Relaxed surfaces of VNi5 (P2/m)

Miller indices refer to the conventional cell with roughly a = 4.3 Å, b = 2.5 Å, c = 6.1 Å, beta = 90.3°. A slab's termination, or an adsorbate's site, needn't be the most stable one. Unless it was free, the lattice is the bulk crystal's, which may come from another functional.

A (001) slab with CO added as an adsorbate (CNi20OV4), relaxed in RPBE with the first 16 atoms held:
26
Lattice="-5.0664 0 0 -2.5332 -4.3988 0 0 0 24.8714" pbc="T T F"
Ni -6.333 -3.656 6.07
Ni -3.8 -3.656 6.07
Ni -5.066 -1.421 6.102
Ni -2.533 -1.421 6.102
Ni -3.8 -2.199 8.124
Ni -1.267 -2.199 8.124
V -5.066 -0.002 8.069
V -2.533 -0.002 8.069
Ni -5.066 -2.985 10.122
Ni -2.533 -2.985 10.122
Ni -3.8 -0.77 10.161
Ni -1.267 -0.77 10.161
Ni -6.333 -3.699 12.211
Ni -3.8 -3.699 12.211
Ni -5.066 -1.484 12.25
Ni -2.533 -1.484 12.25
Ni -3.8 -2.267 14.236
Ni -6.334 -2.292 14.271
V -5.066 -0.087 14.278
V -2.534 -0.087 14.276
Ni -5.084 -2.942 16.338
Ni -2.519 -2.942 16.339
Ni -1.268 -0.739 16.265
Ni -3.801 -0.713 16.387
C -3.805 -2.359 17.657
O -3.801 -2.246 18.841
